Relaxed structures: amorphous SiO2/HfO2 with an oxide layer of 75% Nb and 25% In

Each slab has the added oxide between SiO2 below and HfO2 above. Learned potentials melted, quenched and relaxed it. DFT then relaxed only its middle, for up to 12 steps.

A slab (Hf24In2Nb6O114Si24), relaxed in r2SCAN:
170
Lattice="10.5 0 0 0 10.5 0 0 0 30" pbc="T T F"
O 0.84 8.941 5.398
O 9.098 7.178 5.641
O 5.346 7.885 5.717
O 3.725 9.862 5.662
O 8.989 4.465 5.903
O 6.382 10.398 5.852
O 1.665 0.791 5.965
O 8.192 1.866 6.058
O 2.261 3.598 6.13
O 4.191 5.452 6.094
O 6.791 5.821 6.118
Si 2.143 9.735 6.103
Si 9.937 8.491 6.177
Si 5.168 9.394 6.285
O 8.937 9.77 6.267
Si 8.383 5.905 6.387
Si 5.375 6.476 6.516
Si 7.77 0.373 6.566
Si 1.586 2.216 6.727
Si 9.028 3.075 6.755
O 0.037 2.566 6.933
Si 2.922 4.879 6.921
O 1.899 6.135 7.16
O 2.336 8.826 7.464
O 10.449 7.977 7.632
Si 1.474 7.513 7.94
O 5.347 9.317 7.914
O 8.534 5.994 8.012
O 2.355 1.893 8.114
O 5.153 6.781 8.113
O 7.542 0.557 8.162
O 8.458 3.424 8.253
O 3.437 4.273 8.352
Si 5.214 8.133 9.028
Si 8.52 4.809 9.123
Si 2.932 2.97 9.167
O 8.562 9.125 9.316
O 1.479 7.125 9.477
Si 7.879 0.069 9.618
O 7.127 5.026 9.885
O 6.6 7.783 10.027
O 4.012 2.293 10.089
O 1.663 3.464 10.066
O 9.759 4.59 10.072
O 4.028 8.471 10.177
O 6.467 0.076 10.407
Si 8.174 8.123 10.515
O 8.994 0.746 10.617
O 9.601 7.259 10.76
Si 0.534 4.164 10.941
Si 0.74 7.031 10.907
In 5.583 1.7 11.079
Si 6.63 4.665 11.352
O 5.018 4.659 11.531
O 0.989 5.584 11.568
O 7.109 3.128 11.68
Si 3.292 8.622 11.666
O 1.815 7.919 11.777
O 8.21 9.019 11.903
Si 9.039 10.425 12.041
O 0.099 3.222 12.182
O 2.799 10.111 12.235
O 7.247 5.774 12.39
O 0.062 10.101 12.479
O 4.401 8.115 12.768
O 8.217 0.863 13.086
O 5.282 2.013 13.157
O 2.444 3.732 13.241
Hf 4.341 4.039 13.246
Si 1.486 10.433 13.191
Si 1.046 3.008 13.475
O 1.429 1.468 13.606
Nb 7.178 2.299 13.755
O 8.423 3.765 13.861
O 4.016 5.846 14.012
Si 4.693 7.297 14.141
Nb 7.565 5.401 14.243
O 6.082 4.07 14.34
O 9.361 5.913 14.745
O 6.265 7.189 14.674
O 1.585 9.757 14.688
O 0.342 3.525 14.835
O 3.773 7.904 15.363
O 7.54 1.914 15.515
Si 10.355 4.89 15.571
O 1.224 5.725 15.876
O 7.153 5.37 16.225
Nb 2.687 6.75 16.405
O 3.017 0.97 16.566
Nb 1.592 10.199 16.564
O 3.912 5.301 16.748
O 0.208 0.938 16.82
O 1.518 8.267 16.823
Hf 6.999 7.324 16.852
In 7.352 3.385 16.951
O 9.579 4.448 16.952
O 8.619 8.42 17.116
O 5.547 8.531 17.218
O 5.663 1.756 17.496
Nb 4.143 1.196 18.181
O 3.057 9.8 18.321
O 3.117 6.861 18.434
O 6.183 3.984 18.526
O 3.554 3.077 18.621
Hf 4.393 4.95 18.635
O 8.263 6.381 18.578
Hf 10.061 1.341 18.7
O 0.669 3.17 18.746
O 5.811 6.612 18.741
O 0.552 9.916 18.657
O 0.334 6.589 18.767
Hf 9.661 8.338 18.773
O 8.559 2.852 18.873
Hf 4.542 8.417 18.936
Hf 9.816 4.799 18.998
O 8.571 0.048 19.152
O 5.3 10.287 19.195
O 3.021 1.235 20.102
Hf 2.074 3.095 20.162
Hf 7.045 3.315 20.213
O 3.051 4.962 20.204
Nb 7.167 6.549 20.176
Hf 1.837 6.679 20.197
O 8.236 8.217 20.25
Hf 1.932 9.993 20.193
Hf 6.988 10.097 20.225
O 8.353 4.935 20.514
O 3.082 8.338 20.499
O 0.494 1.321 20.579
O 5.847 8.254 20.639
O 6.334 1.489 20.693
O 0.583 4.87 20.679
O 5.817 4.977 20.72
O 0.522 8.352 20.68
O 1.775 3.129 22.328
O 7.023 3.14 22.32
O 1.777 6.635 22.327
O 7.027 6.626 22.32
O 1.773 10.131 22.328
O 7.021 10.128 22.319
O 4.497 3.133 22.514
O 9.749 3.133 22.514
O 4.5 6.632 22.512
O 9.752 6.634 22.519
O 4.495 10.133 22.515
O 9.747 10.133 22.514
Hf 0.366 1.383 22.81
Hf 5.613 1.383 22.803
Hf 0.369 4.883 22.81
Hf 5.62 4.882 22.805
Hf 0.368 8.384 22.812
Hf 5.615 8.383 22.802
Hf 3.034 3.131 23.91
Hf 8.281 3.132 23.904
Hf 3.037 6.631 23.908
Hf 8.281 6.63 23.906
Hf 3.031 10.131 23.911
Hf 8.28 10.131 23.903
O 1.74 1.381 24.282
O 4.183 1.382 24.335
O 6.99 1.384 24.268
O 9.43 1.382 24.332
O 1.745 4.884 24.28
O 4.187 4.881 24.333
O 6.992 4.884 24.281
O 9.434 4.88 24.334
O 1.743 8.384 24.283
O 4.185 8.381 24.331
O 6.991 8.38 24.272
O 9.431 8.384 24.335

A slab (Hf24In2Nb6O114Si24), relaxed in r2SCAN:
170
Lattice="10.5 0 0 0 10.5 0 0 0 30" pbc="T T F"
O 9.739 0.756 5.376
O 1.187 9.284 5.506
O 9.006 8.667 5.704
O 8.738 3.546 5.803
O 8.251 6.157 5.787
Si 10.173 9.781 5.962
O 3.973 8.956 6.105
O 6.047 0.08 6.221
O 2.245 6.961 6.163
Si 9.345 2.083 6.287
O 5.645 2.652 6.312
O 3.972 4.904 6.312
O 6.487 8.022 6.374
Si 2.411 8.58 6.377
Si 8.047 7.609 6.501
Si 8.325 4.835 6.724
O 3.032 2.526 6.83
Si 5.438 9.182 6.78
Si 4.377 3.445 6.944
Si 6.451 1.424 7.024
O 0.265 2.458 6.953
O 8.058 1.578 7.147
Si 2.793 5.747 7.091
Si 1.647 2.975 7.585
O 1.712 4.614 7.563
O 6.914 4.845 7.571
O 10.213 9.863 7.583
O 9.506 5.06 7.837
O 2.159 9.079 7.913
O 8.411 7.379 8.11
O 3.34 6.514 8.403
O 5.422 9.258 8.423
O 4.755 3.789 8.504
O 0.404 7.352 8.506
Si 0.667 8.96 8.527
O 5.941 1.275 8.557
Si 9.608 6.411 8.735
O 1.731 2.239 9.014
Si 6.05 4.673 8.952
Si 6.167 10.37 9.351
O 7.796 10.333 9.524
Si 3.568 5.716 9.864
O 5.228 5.755 9.876
O 7.059 3.972 9.979
O 0.873 9.683 9.974
O 3.019 4.179 10.28
O 9.534 6.008 10.301
Si 1.837 3.055 10.427
O 9.944 1.23 10.519
Si 8.46 0.642 10.769
O 0.533 3.907 10.839
O 2.739 6.592 10.948
O 5.64 10.357 10.877
Si 0.796 0.436 11.017
O 1.901 1.639 11.305
O 7.484 1.827 11.314
Si 7.341 3.44 11.468
Si 9.99 4.965 11.496
O 4.576 8.136 11.529
O 8.684 4.119 11.989
O 8.61 10.099 11.957
Si 5.381 9.35 12.152
Si 3.457 7.224 12.259
O 0.643 10.164 12.466
O 6.148 3.581 12.571
O 0.024 5.655 12.832
O 6.629 8.788 12.987
O 4.119 6.063 13.117
O 4.464 10.326 13.099
In 5.463 1.621 13.238
O 2.61 8.213 13.217
Si 9.669 9.888 13.154
O 4.042 2.967 13.845
O 9.244 8.471 13.755
O 6.776 6.125 13.968
Hf 5.16 4.744 14.135
O 9.557 0.565 14.271
O 2.322 1.119 14.285
O 7.017 1.2 14.433
Nb 7.462 7.737 14.432
Nb 2.583 9.721 14.415
In 10.114 5.386 14.792
O 0.847 3.529 15.181
Nb 2.696 2.669 15.278
O 3.228 4.751 15.288
O 1.052 9.295 15.281
O 8.841 6.905 15.602
Nb 8.312 0.732 15.687
O 1.1 6.539 15.745
O 6.298 8.543 15.681
O 5.957 4.069 15.811
O 3.807 9.653 15.783
Si 2.374 5.683 16.342
O 8.853 9.586 16.42
O 3.98 2.136 16.495
O 9.111 2.083 16.65
Hf 10.319 8.147 16.564
O 6.399 0.781 16.891
O 1.489 1.671 16.879
O 9.559 4.731 16.865
Nb 0.174 3.209 17.081
Nb 5.486 9.669 17.058
O 3.286 6.586 17.27
Hf 5.65 3.019 17.443
O 1.752 4.582 17.431
O 1.191 8.936 17.894
Hf 2.095 0.284 18.25
O 6.522 8.871 18.318
O 7.383 3.875 18.383
O 9.714 7.305 18.383
O 3.974 9.799 18.396
O 4.263 3.987 18.493
Hf 8.75 5.37 18.816
O 0.104 3.191 18.925
Hf 2.912 5.629 19.101
O 0.399 0.218 19.343
O 5.733 1.929 19.329
O 7.419 6.508 19.615
O 2.523 1.588 19.73
O 1.502 6.798 19.818
O 4.369 6.792 19.753
Hf 0.454 8.467 19.805
Hf 7.395 8.348 20.109
Hf 4.051 2.886 20.204
Hf 7.348 2.91 20.21
Hf 3.991 8.594 20.159
Hf 0.246 1.876 20.408
O 8.861 1.595 20.473
O 8.924 4.402 20.547
O 2.525 4.238 20.589
O 9.149 9.096 20.591
O 2.197 9.382 20.602
O 5.727 9.378 20.712
O 5.711 4.021 20.795
O 0.412 2.964 22.296
O 3.937 2.965 22.299
O 7.425 2.962 22.302
O 0.426 8.215 22.294
O 3.946 8.216 22.292
O 7.436 8.213 22.297
O 0.427 0.242 22.487
O 3.932 0.244 22.485
O 7.43 0.244 22.494
O 0.429 5.49 22.494
O 3.934 5.491 22.495
O 7.43 5.493 22.5
Hf 2.179 4.384 22.779
Hf 5.682 4.378 22.788
Hf 9.176 4.378 22.785
Hf 2.181 9.633 22.772
Hf 5.683 9.629 22.776
Hf 9.178 9.628 22.778
Hf 0.423 1.716 23.879
Hf 3.928 1.714 23.88
Hf 7.426 1.715 23.887
Hf 0.432 6.967 23.88
Hf 3.937 6.969 23.88
Hf 7.435 6.969 23.887
O 2.171 3.014 24.246
O 2.187 8.267 24.243
O 2.177 0.574 24.297
O 5.674 0.569 24.303
O 9.179 0.569 24.305
O 5.676 3.012 24.265
O 9.17 3.012 24.263
O 2.183 5.827 24.303
O 5.682 5.823 24.311
O 9.185 5.822 24.309
O 5.687 8.265 24.255
O 9.183 8.264 24.257

A slab (Hf24In2Nb6O114Si24), relaxed in r2SCAN:
170
Lattice="10.5 0 0 0 10.5 0 0 0 29" pbc="T T F"
O 8.508 2.124 5.04
O 0.157 7.94 5.008
O 2.84 7.321 5.09
O 8 7.351 5.051
O 0.565 1.267 5.195
O 2.162 9.77 5.205
O 5.884 2.443 5.28
O 5.411 6.386 5.255
O 3.276 1.653 5.411
O 7.429 4.682 5.409
O 9.048 9.944 5.406
Si 1.643 8.293 5.588
Si 9.534 1 5.673
Si 7.337 3.072 5.714
Si 6.974 6.236 5.727
Si 9.2 8.319 5.657
Si 1.981 0.748 5.82
Si 3.934 6.487 5.95
Si 4.66 1.943 6.23
O 3.195 5.057 6.175
O 4.979 0.571 7.045
O 1.437 8.235 7.185
O 9.583 1.3 7.277
O 7.467 2.858 7.322
O 4.41 3.12 7.319
O 7.012 6.582 7.328
O 9.196 7.953 7.26
O 4.149 7.168 7.391
O 1.915 0.639 7.466
Si 3.121 4.091 7.463
O 1.792 3.168 7.595
O 7.395 0.229 7.892
Si 8.22 1.629 8.08
Si 5.835 0.018 8.298
Si 8.152 7.243 8.288
Si 1.863 1.843 8.557
O 5.559 8.976 8.632
O 3.211 5.002 8.744
Si 4.539 7.742 8.825
Si 1.652 8.246 8.841
O 8.838 5.904 8.887
O 3.184 8.455 9.315
O 5.553 1.052 9.543
O 7.817 8.235 9.488
O 3.125 1.844 9.583
O 0.642 2.017 9.608
O 8.287 2.019 9.602
O 0.907 9.445 9.649
O 1.187 6.948 9.738
O 4.999 6.496 9.811
Si 4.108 5.128 10.069
Si 4.546 2.059 10.335
O 4.869 3.702 10.31
O 0.122 4.832 10.447
Si 9.113 5.455 10.398
O 8.077 4.323 10.908
Si 1.348 5.833 10.93
Si 8.19 2.708 11.041
Si 8.317 8.273 11.031
O 2.919 5.427 11.13
Si 0.593 2.078 11.235
O 9.383 9.484 11.208
Si 0.492 9.652 11.208
O 8.952 6.794 11.323
O 0.993 0.594 11.716
O 9.589 2.353 11.718
O 4.564 1.605 11.899
O 7.051 2.093 11.948
O 7.092 8.657 11.967
O 1.421 3.159 12.121
O 0.908 5.937 12.509
O 0.982 8.743 12.493
Si 5.832 1.702 12.947
Nb 0.637 4.288 13.511
O 6.213 0.252 13.654
O 5.578 7.697 13.829
O 8.829 8.38 13.862
Nb 6.869 8.969 13.869
O 5.648 2.808 14.055
O 10.048 2.79 14.195
Nb 0.027 8.896 14.169
O 9.721 5.271 14.545
O 2.031 4.325 14.635
O 10.132 0.096 14.887
O 0.747 8.031 15.584
O 7.196 5.438 15.729
O 4.261 5.501 15.651
Nb 9.739 1.782 15.767
In 5.762 3.776 15.79
Hf 5.56 7.071 15.772
O 7.089 8.526 15.775
O 8.157 3.035 16.147
Nb 8.985 5.017 16.226
O 0.73 2.546 16.409
Nb 2.628 4.824 16.447
O 4.217 8.253 16.373
O 3.85 3.19 16.508
O 0.785 5.505 16.654
O 9.054 6.544 17.406
Hf 0.72 7.518 17.605
O 9.239 1.227 17.685
O 2.753 6.408 17.748
O 5.908 6.718 17.872
O 6.089 4.005 17.979
O 5.908 1.514 18.076
O 9.356 4.027 18.051
O 9.554 8.873 18.081
O 2.482 1.339 18.207
O 2.201 8.866 18.203
O 2.391 3.978 18.251
Hf 4.143 8.004 18.346
Hf 7.64 8.004 18.265
O 5.947 9.195 18.251
Hf 7.665 2.568 18.394
Hf 4.108 2.502 18.484
In 0.709 2.628 18.499
O 0.614 6.449 19.382
Hf 5.934 5.324 19.547
Hf 9.492 10.334 19.584
Hf 2.316 10.398 19.636
Hf 5.934 0.102 19.661
Hf 9.418 5.306 19.656
Hf 2.428 5.397 19.686
O 7.712 6.466 19.664
O 0.522 1.116 19.82
O 7.762 1.145 19.811
O 4.198 6.454 19.817
O 4.203 1.132 19.978
O 4.222 3.926 20.021
O 7.67 3.902 20.044
O 7.736 9.111 20.031
O 0.629 4.017 20.134
O 4.099 9.172 20.061
O 0.63 9.194 20.193
O 2.416 5.066 21.747
O 5.913 5.073 21.744
O 9.415 5.067 21.742
O 2.417 10.315 21.746
O 5.914 10.322 21.742
O 9.411 10.318 21.743
O 2.414 2.537 21.939
O 5.913 2.545 21.937
O 9.415 2.54 21.939
O 2.414 7.787 21.94
O 5.914 7.795 21.943
O 9.414 7.79 21.933
Hf 0.665 3.654 22.228
Hf 4.163 3.658 22.228
Hf 7.664 3.659 22.225
Hf 0.664 8.904 22.225
Hf 4.162 8.907 22.23
Hf 7.665 8.909 22.226
Hf 2.413 1.068 23.33
Hf 5.913 1.072 23.327
Hf 9.412 1.069 23.328
Hf 2.413 6.318 23.332
Hf 5.913 6.321 23.331
Hf 9.413 6.32 23.326
O 0.664 5.024 23.699
O 4.165 5.026 23.703
O 7.664 5.026 23.699
O 0.662 10.274 23.697
O 4.165 10.276 23.703
O 7.664 10.276 23.701
O 0.663 2.216 23.757
O 4.163 2.217 23.754
O 7.662 2.219 23.752
O 0.661 7.467 23.754
O 4.162 7.467 23.758
O 7.667 7.469 23.753

A slab (Hf24In2Nb6O114Si24), relaxed in r2SCAN:
170
Lattice="10.5 0 0 0 10.5 0 0 0 30" pbc="T T F"
O 2.934 7.616 5.384
O 2.021 5.082 5.538
O 2.283 10.496 5.753
O 10.009 3.853 5.903
O 4.697 5.555 5.942
Si 3.159 6.142 6.068
O 1.854 2.555 6.158
O 7.084 4.106 6.159
Si 1.091 3.98 6.336
Si 2.674 8.983 6.266
O 6.705 0.15 6.517
Si 2.622 1.268 6.736
O 4.266 1.364 6.724
Si 8.585 3.684 6.75
O 9.384 10.019 6.713
Si 6.032 5.204 6.833
O 4.204 9.258 6.844
Si 5.177 0.056 7.123
O 8.49 2.088 7.093
O 6.965 6.523 7.086
O 1.292 8.655 7.098
Si 8.154 0.487 7.244
O 9.471 7.399 7.316
Si 10.236 8.835 7.509
O 2.877 6.383 7.655
O 1.141 4.42 7.903
O 8.774 4.814 7.93
Si 8.352 6.4 7.949
O 2.164 1.002 8.296
O 5.543 4.683 8.306
Si 2.068 5.465 8.719
O 5.476 10.496 8.686
O 8.065 0.122 8.822
O 10.206 9.215 9.09
O 3.15 4.509 9.437
O 8.047 6.632 9.502
O 0.318 2.299 9.657
Si 4.758 4.555 9.729
O 1.143 6.328 9.666
Si 1.621 1.37 9.765
O 5.962 8.184 9.951
Si 5.141 9.588 10.013
Si 9.031 9.959 9.976
O 3.592 9.063 10.137
O 5.337 3.207 10.307
O 1.446 10.43 10.452
Si 7.318 7.601 10.555
O 8.298 8.819 10.836
O 2.623 2.066 10.935
In 10.226 3.791 10.866
O 4.872 5.77 10.854
O 9.396 0.421 11.244
Si 2.4 9.37 11.19
Si 1.198 6.568 11.282
O 5.535 10.475 11.274
O 1.41 8.134 11.502
In 4.926 1.842 11.64
O 10.263 5.899 11.659
O 8.47 4.167 11.765
O 2.443 5.737 11.848
O 7.28 6.788 11.982
Si 4.003 5.958 12.241
Si 1.834 2.261 12.424
O 1.009 3.594 12.463
O 3.019 9.939 12.57
Si 9.92 0.314 12.798
O 0.863 1.028 12.75
Nb 8.509 5.679 12.826
O 4.079 7.269 13.142
O 4.471 4.664 13.198
O 6.061 2.174 13.286
O 3.089 1.925 13.424
O 10.13 9.322 13.413
O 9.023 1.239 13.783
Si 3.062 0.315 13.936
O 9.579 6.823 13.919
O 7.422 4.717 14.142
O 1.621 7.525 14.26
Si 0.101 8.045 14.327
O 4.582 0.2 14.519
Si 5.77 1.306 14.613
Nb 5.658 4.503 14.659
O 5.447 6.346 15.043
O 1.982 10.369 14.996
Hf 3.398 7.386 15.137
O 7.022 0.586 15.317
O 5.362 2.626 15.55
Nb 8.8 1.474 15.686
O 10.361 8.354 15.926
O 9.472 3.282 15.955
O 7.989 6.835 16.064
O 10.188 0.534 16.176
O 3.191 5.763 16.211
O 5.778 4.635 16.706
O 2.697 8.604 16.722
O 5.208 8.351 16.994
Nb 1.441 10.133 16.973
Hf 6.167 6.593 17.057
Nb 9.057 7.696 17.22
O 8.186 9.327 17.273
O 2.139 1.246 17.358
O 7.683 1.654 17.492
Hf 5.929 2.846 17.627
Nb 9.756 4.209 17.62
O 5.092 0.865 17.691
O 9.992 6.094 17.885
Hf 6.49 9.977 18.014
O 8.002 4.091 18.118
Hf 3.131 5.004 18.081
O 1.299 4.155 18.198
O 3.952 3.145 18.252
O 0.166 9.845 18.344
O 2.169 6.73 18.572
O 7.471 7.064 18.556
Hf 3.652 8.139 18.631
O 4.851 6.291 18.683
O 10.021 2.748 18.866
Hf 3.524 1.227 18.953
O 2.612 9.851 18.97
O 5.457 8.903 19.538
O 7.191 0.336 19.644
Hf 8.182 2.171 19.597
O 6.161 2.886 19.586
Hf 1.085 3.349 20.185
O 2.674 4.675 20.341
Hf 6.452 7.115 20.346
O 0.279 8.169 20.27
Hf 0.674 10.08 20.334
O 1.975 1.458 20.381
Hf 1.237 6.53 20.357
O 4.554 0.893 20.639
O 9.691 1.103 20.642
O 3.201 7.75 20.63
O 10.487 4.894 20.751
O 7.702 8.587 20.844
O 8.081 3.805 20.877
Hf 6.23 10.069 21.392
O 5.287 5.316 21.466
Hf 6.161 3.441 21.561
O 7.07 1.592 21.833
O 7.659 6.38 21.86
O 5.636 7.984 22.107
O 2.109 9.792 22.106
O 1.744 3.148 22.231
O 1.963 6.408 22.246
O 10.12 9.767 22.23
Hf 3.321 1.156 22.368
Hf 8.926 1.013 22.52
O 4.369 2.974 22.521
Hf 3.263 4.769 22.545
Hf 8.959 4.836 22.486
O 10.006 6.626 22.484
Hf 3.552 8.193 22.555
O 9.615 2.932 22.725
O 4.547 10.116 22.793
Hf 8.622 8.135 22.891
O 7.619 9.929 22.889
O 7.05 4.348 23.265
Hf 6.177 6.212 23.344
O 4.181 6.359 23.606
Hf 0.927 9.865 23.819
Hf 0.752 2.981 23.925
Hf 0.866 6.519 23.945
O 2.14 1.197 24.031
O 10.136 1.015 24.213
O 2.221 8.244 24.185
O 2.132 4.623 24.254
O 10.156 4.806 24.266
O 7.452 7.339 24.296
O 10.194 8.276 24.369

A slab (Hf24In2Nb6O114Si24), relaxed in r2SCAN:
170
Lattice="10.5 0 0 0 10.5 0 0 0 30" pbc="T T F"
O 0.076 7.246 5.344
O 2.615 6.814 5.52
O 3.907 4.44 5.925
O 7.717 6.801 5.873
O 5.443 2.107 6.011
O 1.752 9.341 5.986
O 6.523 4.466 6.062
Si 1.427 7.761 6.096
O 3.986 0.092 6.17
O 5.176 6.732 6.162
Si 9.23 7.217 6.273
Si 3.738 6.014 6.353
O 6.92 10.473 6.356
Si 5.208 3.607 6.488
O 9.103 8.836 6.459
Si 6.545 5.991 6.629
Si 5.449 0.635 6.69
Si 2.524 10.424 6.918
O 1.488 1.186 7.144
Si 8.323 10.082 7.127
O 9.348 0.839 7.329
O 9.539 5.99 7.317
O 10.342 3.313 7.358
O 1.266 7.563 7.713
Si 0.108 1.765 7.838
O 3.376 6.123 7.938
O 5.057 3.62 8.104
Si 10.142 4.735 8.138
O 5.37 0.556 8.31
O 6.45 5.825 8.28
O 2.964 9.984 8.437
O 7.96 9.428 8.553
O 1.083 5.178 8.749
Si 2.001 6.512 8.709
Si 5.653 4.68 9.167
Si 4.172 0.146 9.315
O 0.04 1.909 9.434
O 9.278 4.268 9.436
Si 8.544 8.971 10.014
O 4.484 5.264 10.123
O 1.843 7.251 10.133
O 9.588 7.677 10.094
O 3.578 1.342 10.213
Si 9.739 2.984 10.341
O 6.641 4.041 10.291
O 4.856 9.603 10.306
O 9.457 10.193 10.548
Si 0.448 7.402 11.025
O 7.267 8.709 10.984
O 8.41 2.4 11.066
O 1.27 0.708 11.358
Si 5.713 8.848 11.429
O 0.192 3.447 11.534
O 5 7.418 11.486
Si 2.731 1.35 11.609
Si 7.368 3.507 11.623
Si 4.479 5.936 11.597
Si 0.056 10.241 11.736
O 0.4 6.037 11.885
O 2.664 2.928 11.986
O 0.58 8.718 11.974
O 2.996 5.704 12.169
Nb 1.551 4.488 12.33
O 8.216 4.577 12.574
O 3.36 0.385 12.731
O 5.466 5.262 12.68
O 6.389 2.888 12.783
O 5.545 9.533 12.888
O 9.778 0.35 12.996
Si 5.623 4.027 13.685
Si 4.17 9.878 13.724
O 1.512 4.186 14.163
O 3.464 8.499 14.225
O 4.317 3.412 14.293
Si 9.418 0.984 14.407
O 9.373 2.633 14.365
Nb 8.648 4.345 14.433
O 9.791 5.645 14.81
O 7.968 0.456 14.908
O 6.673 4.623 14.887
O 4.381 0.239 15.072
O 0.09 0.585 15.439
Nb 2.878 3.964 15.51
O 3.72 5.585 15.753
Hf 2.99 7.635 15.985
O 1.243 6.851 16.213
O 3.2 2.257 16.256
Nb 7.544 0.12 16.748
O 8.625 4.459 16.67
O 2.088 9.51 16.672
O 5.918 9.604 16.769
Nb 4.334 0.783 16.886
O 1.536 4.108 16.936
Hf 0.034 5.483 16.896
In 6.822 5.592 16.922
O 9.057 9.373 16.949
O 5.916 1.637 16.961
Nb 0.493 10.299 17.125
O 8.595 1.545 17.405
O 4.221 7.525 17.516
O 0.868 1.298 18.153
O 7.142 7.246 18.177
O 9.954 6.679 18.381
O 4.088 10.079 18.489
O 3.595 1.908 18.663
O 6.809 4.553 18.685
Hf 5.448 8.55 18.694
O 10.486 4.184 18.812
O 7.261 9.804 18.817
Hf 8.614 3.082 18.855
O 3.5 4.485 18.867
O 0.1 9.425 18.877
Hf 1.886 3.15 18.988
Hf 8.854 8.389 19.017
O 6.936 2.147 19.294
In 5.16 3.145 19.348
O 5.194 6.928 20.042
O 9.198 1.659 20.134
O 1.708 6.77 20.104
Hf 3.547 0.467 20.325
Hf 10.494 5.725 20.263
Hf 3.418 5.844 20.343
Hf 0.255 0.356 20.362
Hf 7.027 0.542 20.436
Hf 6.972 5.8 20.361
O 1.813 1.721 20.462
O 8.684 6.97 20.505
O 1.736 4.333 20.75
O 8.637 4.393 20.663
O 5.39 9.554 20.676
O 5.166 1.552 20.819
O 8.846 9.634 20.789
O 1.922 9.701 20.848
O 5.321 4.526 20.891
O 7.049 0.273 22.449
O 0.055 5.525 22.432
O 3.538 5.526 22.433
O 7.048 5.519 22.43
O 0.052 0.278 22.451
O 3.542 0.278 22.451
O 0.05 2.996 22.644
O 3.55 2.997 22.644
O 7.05 2.991 22.635
O 0.053 8.25 22.634
O 3.548 8.25 22.634
O 7.05 8.246 22.628
Hf 1.8 4.113 22.923
Hf 5.301 4.107 22.918
Hf 8.8 4.107 22.918
Hf 1.8 9.369 22.931
Hf 5.301 9.363 22.926
Hf 8.802 9.363 22.927
Hf 0.05 1.526 24.038
Hf 3.55 1.527 24.038
Hf 7.05 1.524 24.034
Hf 0.052 6.773 24.019
Hf 3.548 6.775 24.019
Hf 7.05 6.772 24.014
O 1.799 0.231 24.414
O 5.3 0.228 24.404
O 8.8 0.226 24.406
O 1.799 5.48 24.397
O 5.298 5.479 24.384
O 8.801 5.476 24.386
O 5.302 7.919 24.446
O 8.799 7.916 24.444
O 1.8 2.675 24.457
O 5.303 2.673 24.456
O 8.796 2.671 24.456
O 1.8 7.923 24.451
